Relaxed structures from a DFT study of an adlayer of CH3O on Si-terminated NiSi2(111)

They can include metastable forms and reference structures, such as a clean host or a free molecule. Learned potentials proposed many of the starting structures, and made any amorphous part.

A slab (C5H15Ni36O5Si72), relaxed in rev-vdW-DF2 with the first 54 atoms held:
133
Lattice="11.5344 0 0 -5.7672 9.9891 0 0 0 27.5" pbc="T T F"
Si 0 2.22 6
Si 3.845 2.22 6
Si 7.69 2.22 6
Si -1.922 5.55 6
Si 1.922 5.55 6
Si 5.767 5.55 6
Si -3.845 8.879 6
Si 0 8.879 6
Si 3.845 8.879 6
Ni 1.922 1.11 6.785
Ni 5.767 1.11 6.785
Ni 9.612 1.11 6.785
Ni 0 4.44 6.785
Ni 3.845 4.44 6.785
Ni 7.69 4.44 6.785
Ni -1.922 7.769 6.785
Ni 1.922 7.769 6.785
Ni 5.767 7.769 6.785
Si 0 0 7.57
Si 3.845 0 7.57
Si 7.69 0 7.57
Si -1.922 3.33 7.57
Si 1.922 3.33 7.57
Si 5.767 3.33 7.57
Si -3.845 6.659 7.57
Si 0 6.659 7.57
Si 3.845 6.659 7.57
Si 1.922 1.11 9.139
Si 5.767 1.11 9.139
Si 9.612 1.11 9.139
Si 0 4.44 9.139
Si 3.845 4.44 9.139
Si 7.69 4.44 9.139
Si -1.922 7.769 9.139
Si 1.922 7.769 9.139
Si 5.767 7.769 9.139
Ni 0 0 9.924
Ni 3.845 0 9.924
Ni 7.69 0 9.924
Ni -1.922 3.33 9.924
Ni 1.922 3.33 9.924
Ni 5.767 3.33 9.924
Ni -3.845 6.659 9.924
Ni 0 6.659 9.924
Ni 3.845 6.659 9.924
Si 0 2.22 10.709
Si 3.845 2.22 10.709
Si 7.69 2.22 10.709
Si -1.922 5.55 10.709
Si 1.922 5.55 10.709
Si 5.767 5.55 10.709
Si -3.845 8.879 10.709
Si 0 8.879 10.709
Si 3.845 8.879 10.709
Si -1.896 3.312 12.28
Si 1.952 3.312 12.285
Si 5.801 3.313 12.28
Si -3.815 6.64 12.297
Si 0.025 6.643 12.294
Si 3.874 6.643 12.297
Si -5.736 9.97 12.288
Si -1.889 9.971 12.288
Si 1.95 9.975 12.278
Ni 0.026 2.199 13.045
Ni 3.886 2.202 13.04
Ni -1.896 5.522 13.043
Ni 1.95 5.528 13.044
Ni 5.801 5.525 13.047
Ni -3.81 8.862 13.04
Ni 0.033 8.87 13.04
Ni 3.872 8.873 13.034
Ni 7.72 2.2 13.056
Si 1.958 1.093 13.835
Si 1.954 7.75 13.84
Si 5.792 7.753 13.836
Si 5.797 1.087 13.874
Si 9.647 1.09 13.873
Si 0.028 4.421 13.855
Si 3.876 4.422 13.855
Si 7.722 4.423 13.875
Si -1.885 7.745 13.853
Si 7.741 2.187 15.45
Si 0.054 2.185 15.46
Si 3.908 2.186 15.453
Si -1.874 5.517 15.493
Si 1.975 5.521 15.478
Si 5.821 5.529 15.498
Si -3.79 8.847 15.519
Si 0.046 8.845 15.488
Si 3.897 8.863 15.482
Ni 1.99 1.092 16.092
Ni 0.053 4.403 16.132
Ni 3.9 4.405 16.131
Ni -1.866 7.723 16.108
Ni 1.977 7.748 16.095
Ni 5.804 7.749 16.083
Ni 5.822 1.078 16.162
Ni 9.664 1.089 16.162
Ni 7.741 4.404 16.161
Si -1.865 3.309 16.915
Si 1.973 3.29 16.902
Si 5.808 3.296 16.904
Si 1.979 9.931 16.927
Si 0.072 6.614 17.004
Si 3.872 6.639 16.987
Si -3.827 6.675 17.002
Si -1.887 9.908 16.998
Si -5.674 9.964 16.99
O 0.249 0.137 18.632
O 3.72 6.645 18.639
O 0.177 6.47 18.652
O 7.508 6.689 18.652
O -1.917 9.849 18.661
H 4.452 1.757 19.319
H 2.681 1.43 19.388
H 3.949 4.708 19.388
H -2.417 5.532 19.357
H 1.6 7.793 19.415
H 4.209 9.409 19.423
C 3.683 0.989 19.522
H 5.401 5.76 19.517
H -0.103 8.384 19.464
C 4.301 5.736 19.576
C -2.999 6.432 19.617
C 0.549 7.503 19.573
C 5.293 9.399 19.629
H -2.321 7.296 19.682
H 5.644 8.357 19.666
H 3.791 0.635 20.556
H 3.979 6.05 20.58
H -3.491 6.276 20.588
H 0.436 7.088 20.585
H 5.482 9.892 20.593

A slab (C5H15Ni36O5Si72), relaxed in rev-vdW-DF2 with the first 54 atoms held:
133
Lattice="11.5344 0 0 -5.7672 9.9891 0 0 0 27.5" pbc="T T F"
Si 0 2.22 6
Si 3.845 2.22 6
Si 7.69 2.22 6
Si -1.922 5.55 6
Si 1.922 5.55 6
Si 5.767 5.55 6
Si -3.845 8.879 6
Si 0 8.879 6
Si 3.845 8.879 6
Ni 1.922 1.11 6.785
Ni 5.767 1.11 6.785
Ni 9.612 1.11 6.785
Ni 0 4.44 6.785
Ni 3.845 4.44 6.785
Ni 7.69 4.44 6.785
Ni -1.922 7.769 6.785
Ni 1.922 7.769 6.785
Ni 5.767 7.769 6.785
Si 0 0 7.57
Si 3.845 0 7.57
Si 7.69 0 7.57
Si -1.922 3.33 7.57
Si 1.922 3.33 7.57
Si 5.767 3.33 7.57
Si -3.845 6.659 7.57
Si 0 6.659 7.57
Si 3.845 6.659 7.57
Si 1.922 1.11 9.139
Si 5.767 1.11 9.139
Si 9.612 1.11 9.139
Si 0 4.44 9.139
Si 3.845 4.44 9.139
Si 7.69 4.44 9.139
Si -1.922 7.769 9.139
Si 1.922 7.769 9.139
Si 5.767 7.769 9.139
Ni 0 0 9.924
Ni 3.845 0 9.924
Ni 7.69 0 9.924
Ni -1.922 3.33 9.924
Ni 1.922 3.33 9.924
Ni 5.767 3.33 9.924
Ni -3.845 6.659 9.924
Ni 0 6.659 9.924
Ni 3.845 6.659 9.924
Si 0 2.22 10.709
Si 3.845 2.22 10.709
Si 7.69 2.22 10.709
Si -1.922 5.55 10.709
Si 1.922 5.55 10.709
Si 5.767 5.55 10.709
Si -3.845 8.879 10.709
Si 0 8.879 10.709
Si 3.845 8.879 10.709
Si -1.893 3.312 12.287
Si 1.951 3.312 12.297
Si 5.796 3.309 12.277
Si -3.816 6.643 12.287
Si 0.028 6.645 12.286
Si 3.875 6.641 12.28
Si -5.739 9.974 12.296
Si -1.895 9.976 12.297
Si 1.949 9.974 12.28
Ni 0.024 2.201 13.041
Ni 3.882 2.207 13.046
Ni 7.718 2.203 13.047
Ni -1.897 5.53 13.038
Ni 1.958 5.538 13.044
Ni 5.801 5.523 13.039
Ni -3.819 8.86 13.041
Ni 0.035 8.867 13.047
Ni 3.871 8.861 13.044
Si 1.953 1.098 13.848
Si 0.03 4.421 13.843
Si 5.796 7.746 13.835
Si -1.891 7.751 13.843
Si 5.797 1.093 13.872
Si 9.643 1.093 13.859
Si 3.877 4.422 13.861
Si 7.726 4.422 13.868
Si 1.953 7.754 13.871
Si 0.045 2.192 15.535
Si 3.893 2.189 15.497
Si 7.733 2.187 15.461
Si -1.872 5.513 15.483
Si 1.981 5.525 15.458
Si 5.827 5.506 15.452
Si -3.794 8.849 15.515
Si 3.896 8.848 15.462
Si 0.058 8.85 15.463
Ni 1.969 1.086 16.102
Ni 9.653 1.074 16.125
Ni 0.058 4.422 16.102
Ni 3.903 4.408 16.14
Ni 7.746 4.403 16.141
Ni -1.858 7.74 16.102
Ni 5.813 7.72 16.09
Ni 5.813 1.074 16.156
Ni 1.977 7.741 16.169
Si 5.831 3.31 16.925
Si 0.031 6.62 16.914
Si 3.913 6.63 16.902
Si 1.977 9.977 16.922
Si -1.854 3.283 17.011
Si 1.957 3.32 16.995
Si -3.769 6.656 16.981
Si -5.704 9.931 16.995
Si -1.914 9.964 16.992
O 1.867 3.457 18.648
O -3.702 6.747 18.642
O 5.742 9.697 18.629
O -1.796 3.181 18.665
O -1.976 9.969 18.656
H 6.467 5.317 19.338
H -0.03 9.569 19.324
H 3.718 4.013 19.441
H -0.369 4.495 19.444
H -2.058 5.12 19.425
H 5.896 7.026 19.376
H -1.168 8.174 19.354
H 3.38 2.248 19.456
C 6.767 6.365 19.517
C -1.075 9.261 19.51
H 1.552 0.625 19.638
H 0.025 1.58 19.567
C 2.935 3.249 19.578
C -1.431 4.228 19.576
C 0.454 0.572 19.669
H 7.137 6.463 20.548
H -1.343 9.504 20.548
H 0.133 0.133 20.624
H 2.512 3.341 20.588
H -1.587 3.84 20.593

A slab (C5H15Ni36O5Si72), relaxed in rev-vdW-DF2 with the first 54 atoms held:
133
Lattice="11.5344 0 0 -5.7672 9.9891 0 0 0 27.5" pbc="T T F"
Si 0 2.22 6
Si 3.845 2.22 6
Si 7.69 2.22 6
Si -1.922 5.55 6
Si 1.922 5.55 6
Si 5.767 5.55 6
Si -3.845 8.879 6
Si 0 8.879 6
Si 3.845 8.879 6
Ni 1.922 1.11 6.785
Ni 5.767 1.11 6.785
Ni 9.612 1.11 6.785
Ni 0 4.44 6.785
Ni 3.845 4.44 6.785
Ni 7.69 4.44 6.785
Ni -1.922 7.769 6.785
Ni 1.922 7.769 6.785
Ni 5.767 7.769 6.785
Si 0 0 7.57
Si 3.845 0 7.57
Si 7.69 0 7.57
Si -1.922 3.33 7.57
Si 1.922 3.33 7.57
Si 5.767 3.33 7.57
Si -3.845 6.659 7.57
Si 0 6.659 7.57
Si 3.845 6.659 7.57
Si 1.922 1.11 9.139
Si 5.767 1.11 9.139
Si 9.612 1.11 9.139
Si 0 4.44 9.139
Si 3.845 4.44 9.139
Si 7.69 4.44 9.139
Si -1.922 7.769 9.139
Si 1.922 7.769 9.139
Si 5.767 7.769 9.139
Ni 0 0 9.924
Ni 3.845 0 9.924
Ni 7.69 0 9.924
Ni -1.922 3.33 9.924
Ni 1.922 3.33 9.924
Ni 5.767 3.33 9.924
Ni -3.845 6.659 9.924
Ni 0 6.659 9.924
Ni 3.845 6.659 9.924
Si 0 2.22 10.709
Si 3.845 2.22 10.709
Si 7.69 2.22 10.709
Si -1.922 5.55 10.709
Si 1.922 5.55 10.709
Si 5.767 5.55 10.709
Si -3.845 8.879 10.709
Si 0 8.879 10.709
Si 3.845 8.879 10.709
Si -1.898 3.313 12.288
Si 1.948 3.315 12.286
Si 5.797 3.311 12.289
Si -3.818 6.641 12.296
Si 0.025 6.644 12.281
Si 3.872 6.643 12.281
Si -5.743 9.974 12.293
Si -1.896 9.973 12.295
Si 1.948 9.972 12.279
Ni 0.024 2.207 13.042
Ni 3.876 2.207 13.044
Ni 7.719 2.197 13.042
Ni -1.893 5.531 13.042
Ni 1.95 5.537 13.047
Ni 5.794 5.529 13.04
Ni -3.819 8.86 13.043
Ni 0.034 8.861 13.044
Ni 3.866 8.861 13.044
Si 1.949 1.094 13.845
Si -1.894 7.753 13.849
Si 5.793 7.751 13.846
Si 5.795 1.095 13.862
Si 9.643 1.095 13.868
Si 0.026 4.42 13.864
Si 3.876 4.423 13.864
Si 7.717 4.419 13.86
Si 1.951 7.754 13.877
Si 1.973 5.525 15.44
Si 0.039 2.194 15.489
Si 3.903 2.195 15.489
Si 7.737 2.189 15.492
Si -1.878 5.509 15.493
Si 5.825 5.513 15.495
Si -3.797 8.85 15.514
Si 0.057 8.848 15.459
Si 3.884 8.85 15.461
Ni 1.97 1.093 16.104
Ni 5.819 1.066 16.127
Ni 9.662 1.073 16.137
Ni 0.058 4.418 16.143
Ni 3.889 4.418 16.144
Ni 7.74 4.404 16.114
Ni -1.865 7.739 16.109
Ni 5.806 7.737 16.104
Ni 1.973 7.735 16.178
Si 1.97 3.285 16.92
Si 0.026 6.637 16.906
Si 3.913 6.639 16.916
Si 1.967 9.986 16.938
Si -1.876 3.282 17.016
Si 5.8 3.299 17.011
Si -3.786 6.647 17
Si -5.706 9.939 17.002
Si -1.905 9.971 16.99
O 3.759 0.027 18.647
O 5.883 9.78 18.647
O -1.807 3.206 18.678
O 5.639 3.331 18.665
O -3.696 6.759 18.656
H 1.407 1.298 19.317
H 6.55 1.543 19.271
H -0.164 9.235 19.279
H -0.4 4.585 19.384
H -2.107 5.14 19.435
H 6.238 5.625 19.411
H 6.025 7.414 19.459
H -1.586 8.152 19.483
C -1.239 9.197 19.531
C 0.483 0.778 19.617
C 6.416 2.586 19.606
C -1.442 4.271 19.564
C 6.745 6.589 19.573
H -0.333 1.506 19.739
H 7.41 3.04 19.734
H -1.381 9.587 20.549
H 0.661 0.253 20.566
H 5.873 2.592 20.561
H -1.531 3.888 20.591
H 7.17 6.612 20.587

A slab (C5H15Ni36O5Si72), relaxed in rev-vdW-DF2 with the first 54 atoms held:
133
Lattice="11.5344 0 0 -5.7672 9.9891 0 0 0 27.5" pbc="T T F"
Si 0 2.22 6
Si 3.845 2.22 6
Si 7.69 2.22 6
Si -1.922 5.55 6
Si 1.922 5.55 6
Si 5.767 5.55 6
Si -3.845 8.879 6
Si 0 8.879 6
Si 3.845 8.879 6
Ni 1.922 1.11 6.785
Ni 5.767 1.11 6.785
Ni 9.612 1.11 6.785
Ni 0 4.44 6.785
Ni 3.845 4.44 6.785
Ni 7.69 4.44 6.785
Ni -1.922 7.769 6.785
Ni 1.922 7.769 6.785
Ni 5.767 7.769 6.785
Si 0 0 7.57
Si 3.845 0 7.57
Si 7.69 0 7.57
Si -1.922 3.33 7.57
Si 1.922 3.33 7.57
Si 5.767 3.33 7.57
Si -3.845 6.659 7.57
Si 0 6.659 7.57
Si 3.845 6.659 7.57
Si 1.922 1.11 9.139
Si 5.767 1.11 9.139
Si 9.612 1.11 9.139
Si 0 4.44 9.139
Si 3.845 4.44 9.139
Si 7.69 4.44 9.139
Si -1.922 7.769 9.139
Si 1.922 7.769 9.139
Si 5.767 7.769 9.139
Ni 0 0 9.924
Ni 3.845 0 9.924
Ni 7.69 0 9.924
Ni -1.922 3.33 9.924
Ni 1.922 3.33 9.924
Ni 5.767 3.33 9.924
Ni -3.845 6.659 9.924
Ni 0 6.659 9.924
Ni 3.845 6.659 9.924
Si 0 2.22 10.709
Si 3.845 2.22 10.709
Si 7.69 2.22 10.709
Si -1.922 5.55 10.709
Si 1.922 5.55 10.709
Si 5.767 5.55 10.709
Si -3.845 8.879 10.709
Si 0 8.879 10.709
Si 3.845 8.879 10.709
Si -1.895 3.314 12.29
Si 1.951 3.31 12.296
Si 5.795 3.313 12.276
Si -3.819 6.646 12.277
Si 0.026 6.644 12.285
Si 3.874 6.645 12.29
Si -5.739 9.975 12.296
Si -1.897 9.974 12.288
Si 1.95 9.973 12.286
Ni 0.028 2.203 13.042
Ni 3.879 2.204 13.039
Ni 7.714 2.205 13.044
Ni -1.901 5.538 13.042
Ni 1.953 5.532 13.04
Ni 5.804 5.528 13.04
Ni -3.819 8.86 13.043
Ni 0.027 8.864 13.048
Ni 3.875 8.862 13.045
Si 0.024 4.424 13.842
Si 3.876 4.423 13.848
Si 1.954 1.095 13.862
Si 5.792 1.091 13.87
Si 9.641 1.094 13.857
Si 7.723 4.421 13.871
Si -1.894 7.758 13.866
Si 1.954 7.753 13.864
Si 5.793 7.75 13.857
Si 0.048 2.193 15.537
Si 3.893 2.189 15.485
Si 7.731 2.189 15.46
Si -1.878 5.527 15.459
Si 1.984 5.523 15.482
Si 5.832 5.515 15.453
Si 3.904 8.844 15.502
Si -3.794 8.858 15.486
Si 0.048 8.853 15.466
Ni 1.972 1.093 16.119
Ni 9.654 1.078 16.119
Ni 0.046 4.428 16.097
Ni 3.914 4.408 16.107
Ni -1.871 7.746 16.145
Ni 1.971 7.745 16.142
Ni 5.823 7.726 16.118
Ni 5.815 1.076 16.151
Ni 7.75 4.406 16.156
Si 5.804 3.311 16.927
Si -3.807 6.638 16.928
Si 0.047 6.622 16.915
Si 1.976 9.972 16.924
Si -1.863 3.278 16.992
Si 1.959 3.335 17.001
Si 3.889 6.606 17.002
Si -5.699 9.942 17.01
Si -1.914 9.981 17.007
O 1.854 3.522 18.646
O -1.818 3.213 18.652
O 3.867 6.472 18.652
O 5.735 9.762 18.652
O -1.944 9.982 18.674
H -2.509 5.065 19.344
H -0.876 8.304 19.326
H 3.371 2.308 19.444
H -0.721 4.845 19.358
H 2.428 7.816 19.361
H 0.031 9.855 19.354
H -0.009 1.689 19.506
H 3.686 4.083 19.474
C -1.691 4.343 19.517
C -0.957 9.389 19.518
C 2.917 3.302 19.584
C 3.432 7.436 19.616
C 0.417 0.687 19.663
H 1.515 0.741 19.657
H 4.139 8.277 19.66
H 0.074 0.291 20.63
H 2.478 3.361 20.59
H -1.747 3.976 20.551
H 3.39 6.929 20.59
H -1.268 9.551 20.559

A slab (C7H21Ni36O7Si72), relaxed in rev-vdW-DF2 with the first 54 atoms held:
143
Lattice="11.5344 0 0 -5.7672 9.9891 0 0 0 27.5" pbc="T T F"
Si 0 2.22 6
Si 3.845 2.22 6
Si 7.69 2.22 6
Si -1.922 5.55 6
Si 1.922 5.55 6
Si 5.767 5.55 6
Si -3.845 8.879 6
Si 0 8.879 6
Si 3.845 8.879 6
Ni 1.922 1.11 6.785
Ni 5.767 1.11 6.785
Ni 9.612 1.11 6.785
Ni 0 4.44 6.785
Ni 3.845 4.44 6.785
Ni 7.69 4.44 6.785
Ni -1.922 7.769 6.785
Ni 1.922 7.769 6.785
Ni 5.767 7.769 6.785
Si 0 0 7.57
Si 3.845 0 7.57
Si 7.69 0 7.57
Si -1.922 3.33 7.57
Si 1.922 3.33 7.57
Si 5.767 3.33 7.57
Si -3.845 6.659 7.57
Si 0 6.659 7.57
Si 3.845 6.659 7.57
Si 1.922 1.11 9.139
Si 5.767 1.11 9.139
Si 9.612 1.11 9.139
Si 0 4.44 9.139
Si 3.845 4.44 9.139
Si 7.69 4.44 9.139
Si -1.922 7.769 9.139
Si 1.922 7.769 9.139
Si 5.767 7.769 9.139
Ni 0 0 9.924
Ni 3.845 0 9.924
Ni 7.69 0 9.924
Ni -1.922 3.33 9.924
Ni 1.922 3.33 9.924
Ni 5.767 3.33 9.924
Ni -3.845 6.659 9.924
Ni 0 6.659 9.924
Ni 3.845 6.659 9.924
Si 0 2.22 10.709
Si 3.845 2.22 10.709
Si 7.69 2.22 10.709
Si -1.922 5.55 10.709
Si 1.922 5.55 10.709
Si 5.767 5.55 10.709
Si -3.845 8.879 10.709
Si 0 8.879 10.709
Si 3.845 8.879 10.709
Si -1.898 3.308 12.299
Si 1.947 3.311 12.306
Si 5.798 3.315 12.284
Si -3.818 6.643 12.297
Si 0.022 6.645 12.304
Si 3.871 6.644 12.297
Si -5.738 9.968 12.298
Si -1.894 9.974 12.298
Si 1.949 9.974 12.283
Ni 0.023 2.193 13.033
Ni 3.883 2.205 13.031
Ni 7.714 2.198 13.044
Ni -1.902 5.528 13.028
Ni 1.948 5.535 13.035
Ni 5.798 5.534 13.028
Ni -3.816 8.859 13.036
Ni 0.03 8.87 13.035
Ni 3.871 8.866 13.027
Si 1.958 1.098 13.836
Si 0.02 4.42 13.832
Si 3.876 4.426 13.837
Si -1.889 7.75 13.844
Si 1.952 7.756 13.844
Si 5.788 7.752 13.847
Si 5.794 1.089 13.875
Si 9.64 1.091 13.864
Si 7.716 4.422 13.856
Si 0.06 2.177 15.533
Si 3.91 2.192 15.483
Si 7.735 2.19 15.463
Si -1.881 5.511 15.531
Si 1.972 5.52 15.51
Si 5.816 5.538 15.483
Si -3.787 8.847 15.53
Si 0.047 8.849 15.489
Si 3.897 8.855 15.481
Ni 1.999 1.088 16.082
Ni 9.657 1.079 16.128
Ni 0.045 4.397 16.08
Ni 3.908 4.412 16.088
Ni 7.725 4.407 16.117
Ni -1.862 7.723 16.094
Ni 1.976 7.749 16.101
Ni 5.808 7.753 16.096
Ni 5.822 1.077 16.157
Si 5.808 3.313 16.929
Si 1.987 9.95 16.934
Si -1.861 3.314 16.987
Si 1.985 3.328 16.99
Si 0.071 6.6 16.995
Si 3.871 6.628 16.999
Si -3.817 6.659 17.013
Si -1.879 9.919 17
Si -5.669 9.978 17.004
O 2.161 3.429 18.632
O 0.155 6.464 18.646
O 0.232 0.145 18.656
O -1.87 3.364 18.652
O 3.725 6.63 18.652
O 7.538 6.691 18.664
O -1.836 9.745 18.654
H 4.347 1.705 19.319
H 8.516 1.724 19.264
H 7.69 3.316 19.34
H 4.135 9.416 19.312
H 4.115 4.708 19.37
H 1.648 7.683 19.443
H -0.011 8.395 19.442
C 8.656 2.798 19.485
H 0.45 4.226 19.524
H -2.284 5.768 19.462
H 5.471 5.887 19.535
C 3.788 0.802 19.619
H 0.598 2.437 19.607
C 1.15 3.389 19.648
C 4.378 5.756 19.581
C 0.575 7.472 19.574
C 5.197 9.438 19.614
H 2.726 1.059 19.738
C -2.963 6.611 19.658
H -2.39 7.549 19.674
H 5.557 8.405 19.727
H 8.981 2.916 20.529
H 4.19 0.428 20.573
H 1.667 3.475 20.616
H 4.017 6.024 20.586
H -3.461 6.465 20.629
H 0.402 7.072 20.584
H 5.289 9.971 20.573

A slab (C7H21Ni36O7Si72), relaxed in rev-vdW-DF2 with the first 54 atoms held:
143
Lattice="11.5344 0 0 -5.7672 9.9891 0 0 0 27.5" pbc="T T F"
Si 0 2.22 6
Si 3.845 2.22 6
Si 7.69 2.22 6
Si -1.922 5.55 6
Si 1.922 5.55 6
Si 5.767 5.55 6
Si -3.845 8.879 6
Si 0 8.879 6
Si 3.845 8.879 6
Ni 1.922 1.11 6.785
Ni 5.767 1.11 6.785
Ni 9.612 1.11 6.785
Ni 0 4.44 6.785
Ni 3.845 4.44 6.785
Ni 7.69 4.44 6.785
Ni -1.922 7.769 6.785
Ni 1.922 7.769 6.785
Ni 5.767 7.769 6.785
Si 0 0 7.57
Si 3.845 0 7.57
Si 7.69 0 7.57
Si -1.922 3.33 7.57
Si 1.922 3.33 7.57
Si 5.767 3.33 7.57
Si -3.845 6.659 7.57
Si 0 6.659 7.57
Si 3.845 6.659 7.57
Si 1.922 1.11 9.139
Si 5.767 1.11 9.139
Si 9.612 1.11 9.139
Si 0 4.44 9.139
Si 3.845 4.44 9.139
Si 7.69 4.44 9.139
Si -1.922 7.769 9.139
Si 1.922 7.769 9.139
Si 5.767 7.769 9.139
Ni 0 0 9.924
Ni 3.845 0 9.924
Ni 7.69 0 9.924
Ni -1.922 3.33 9.924
Ni 1.922 3.33 9.924
Ni 5.767 3.33 9.924
Ni -3.845 6.659 9.924
Ni 0 6.659 9.924
Ni 3.845 6.659 9.924
Si 0 2.22 10.709
Si 3.845 2.22 10.709
Si 7.69 2.22 10.709
Si -1.922 5.55 10.709
Si 1.922 5.55 10.709
Si 5.767 5.55 10.709
Si -3.845 8.879 10.709
Si 0 8.879 10.709
Si 3.845 8.879 10.709
Si -1.895 3.315 12.3
Si 1.95 3.312 12.282
Si 5.802 3.309 12.299
Si -3.819 6.642 12.306
Si 0.023 6.645 12.283
Si 3.87 6.64 12.3
Si -5.745 9.976 12.304
Si -1.896 9.973 12.296
Si 1.949 9.974 12.299
Ni 0.031 2.209 13.034
Ni 3.877 2.205 13.027
Ni 7.721 2.199 13.036
Ni -1.89 5.535 13.039
Ni 1.942 5.529 13.031
Ni 5.794 5.524 13.033
Ni -3.817 8.866 13.036
Ni 0.028 8.862 13.029
Ni 3.866 8.861 13.031
Si 1.953 1.097 13.845
Si 3.869 4.424 13.841
Si -1.893 7.756 13.849
Si 1.948 7.752 13.843
Si 5.791 7.751 13.832
Si 5.794 1.092 13.851
Si 9.646 1.095 13.858
Si 0.023 4.419 13.869
Si 7.723 4.423 13.851
Si 1.959 5.521 15.443
Si 0.054 2.19 15.484
Si 3.905 2.195 15.477
Si -1.871 5.519 15.495
Si 5.824 5.507 15.534
Si 3.891 8.846 15.53
Si -3.791 8.854 15.516
Si 0.048 8.866 15.482
Si 7.753 2.188 15.552
Ni 1.986 1.093 16.102
Ni 5.822 1.088 16.101
Ni 9.683 1.07 16.114
Ni 0.051 4.409 16.148
Ni 3.876 4.418 16.095
Ni 7.752 4.408 16.103
Ni -1.862 7.743 16.105
Ni 1.96 7.734 16.098
Ni 5.817 7.731 16.079
Si 1.983 3.297 16.922
Si 0.049 6.646 16.922
Si -1.862 3.272 17.013
Si 5.783 3.313 17.008
Si 3.904 6.641 16.97
Si -3.787 6.654 16.997
Si -5.686 9.929 17.003
Si -1.883 9.971 17.012
Si 1.967 9.968 17.006
O -3.614 6.714 18.646
O 3.895 6.704 18.632
O 3.782 0.039 18.667
O 9.695 3.173 18.68
O 5.608 3.482 18.652
O -5.562 9.777 18.651
O 1.816 9.908 18.657
H 3.041 4.931 19.334
H 1.933 6.349 19.264
H 1.652 1.089 19.41
H -0.427 4.52 19.432
H -2.122 5.111 19.433
H -1.729 8.09 19.408
H -0.046 1.696 19.479
H 7.393 2.779 19.503
H 6.29 5.724 19.517
C 2.969 6.023 19.475
H 3.534 9.041 19.491
H -0.287 9.166 19.534
C 0.599 0.808 19.576
H 9.203 0.844 19.595
C -1.481 4.229 19.581
C 6.892 6.636 19.646
H 6.238 7.517 19.585
C -1.385 9.119 19.6
C 2.859 9.897 19.641
H 5.969 1.701 19.678
C 6.304 2.749 19.667
H 3.221 6.274 20.516
H 0.49 0.388 20.587
H 6.066 3.224 20.63
H -1.61 3.844 20.604
H 7.398 6.611 20.623
H -1.707 9.43 20.605
H 2.372 9.814 20.625

A slab (C7H21Ni36O7Si72), relaxed in rev-vdW-DF2 with the first 54 atoms held:
143
Lattice="11.5344 0 0 -5.7672 9.9891 0 0 0 27.5" pbc="T T F"
Si 0 2.22 6
Si 3.845 2.22 6
Si 7.69 2.22 6
Si -1.922 5.55 6
Si 1.922 5.55 6
Si 5.767 5.55 6
Si -3.845 8.879 6
Si 0 8.879 6
Si 3.845 8.879 6
Ni 1.922 1.11 6.785
Ni 5.767 1.11 6.785
Ni 9.612 1.11 6.785
Ni 0 4.44 6.785
Ni 3.845 4.44 6.785
Ni 7.69 4.44 6.785
Ni -1.922 7.769 6.785
Ni 1.922 7.769 6.785
Ni 5.767 7.769 6.785
Si 0 0 7.57
Si 3.845 0 7.57
Si 7.69 0 7.57
Si -1.922 3.33 7.57
Si 1.922 3.33 7.57
Si 5.767 3.33 7.57
Si -3.845 6.659 7.57
Si 0 6.659 7.57
Si 3.845 6.659 7.57
Si 1.922 1.11 9.139
Si 5.767 1.11 9.139
Si 9.612 1.11 9.139
Si 0 4.44 9.139
Si 3.845 4.44 9.139
Si 7.69 4.44 9.139
Si -1.922 7.769 9.139
Si 1.922 7.769 9.139
Si 5.767 7.769 9.139
Ni 0 0 9.924
Ni 3.845 0 9.924
Ni 7.69 0 9.924
Ni -1.922 3.33 9.924
Ni 1.922 3.33 9.924
Ni 5.767 3.33 9.924
Ni -3.845 6.659 9.924
Ni 0 6.659 9.924
Ni 3.845 6.659 9.924
Si 0 2.22 10.709
Si 3.845 2.22 10.709
Si 7.69 2.22 10.709
Si -1.922 5.55 10.709
Si 1.922 5.55 10.709
Si 5.767 5.55 10.709
Si -3.845 8.879 10.709
Si 0 8.879 10.709
Si 3.845 8.879 10.709
Si -1.9 3.314 12.296
Si 1.95 3.311 12.305
Si 5.795 3.31 12.301
Si -3.818 6.644 12.299
Si 0.026 6.646 12.282
Si 3.876 6.644 12.299
Si -5.744 9.974 12.305
Si -1.899 9.972 12.3
Si 1.947 9.975 12.283
Ni 0.021 2.205 13.035
Ni 3.877 2.198 13.033
Ni 7.716 2.199 13.037
Ni -1.894 5.538 13.027
Ni 1.949 5.539 13.029
Ni 5.803 5.528 13.03
Ni -3.819 8.861 13.038
Ni 0.03 8.863 13.033
Ni 3.864 8.865 13.035
Si 0.024 4.423 13.837
Si 3.872 4.424 13.833
Si -1.893 7.755 13.847
Si 5.785 7.752 13.84
Si 1.944 1.098 13.851
Si 5.794 1.092 13.863
Si 9.64 1.094 13.865
Si 7.724 4.421 13.854
Si 1.951 7.755 13.86
Si 0.053 8.852 15.448
Si 0.04 2.199 15.534
Si 3.889 2.182 15.536
Si 7.735 2.191 15.489
Si -1.879 5.527 15.479
Si 1.978 5.526 15.469
Si 5.827 5.506 15.544
Si -3.805 8.848 15.525
Si 3.896 8.845 15.492
Ni 1.958 1.086 16.105
Ni 5.817 1.068 16.127
Ni 9.655 1.076 16.129
Ni 0.048 4.431 16.089
Ni 3.897 4.401 16.077
Ni 7.756 4.404 16.106
Ni 1.97 7.744 16.135
Ni 5.807 7.722 16.086
Ni -1.862 7.751 16.104
Si 0.039 6.63 16.917
Si 1.964 9.97 16.933
Si -1.856 3.291 17.015
Si 1.957 3.34 17.001
Si 5.804 3.307 16.996
Si 3.871 6.594 17.001
Si -3.78 6.651 17.003
Si -5.714 9.925 17.009
Si -1.913 9.97 17.002
O 1.767 3.475 18.641
O 3.794 0.019 18.67
O -1.762 3.194 18.674
O 5.73 3.358 18.654
O 3.792 6.461 18.654
O -3.598 6.736 18.654
O 5.754 9.713 18.654
H -0.09 9.28 19.241
H 6.609 1.554 19.251
H -0.337 4.545 19.391
H -2.039 5.135 19.425
H 2.238 7.633 19.412
H 0.005 1.622 19.54
H 3.293 2.353 19.545
H 6.301 5.687 19.459
H -1.468 8.144 19.458
H 3.87 8.382 19.486
C -1.156 9.199 19.52
H 1.544 0.691 19.644
C 6.513 2.604 19.578
H 3.469 4.137 19.645
C -1.387 4.259 19.563
C 6.903 6.591 19.64
C 3.311 7.438 19.58
H 6.249 7.476 19.626
C 0.447 0.624 19.672
H 7.522 3.032 19.674
C 2.752 3.304 19.669
H -1.286 9.564 20.549
H 0.129 0.206 20.639
H 5.998 2.634 20.551
H 2.214 3.297 20.629
H -1.497 3.876 20.589
H 7.399 6.513 20.619
H 3.449 7.026 20.59
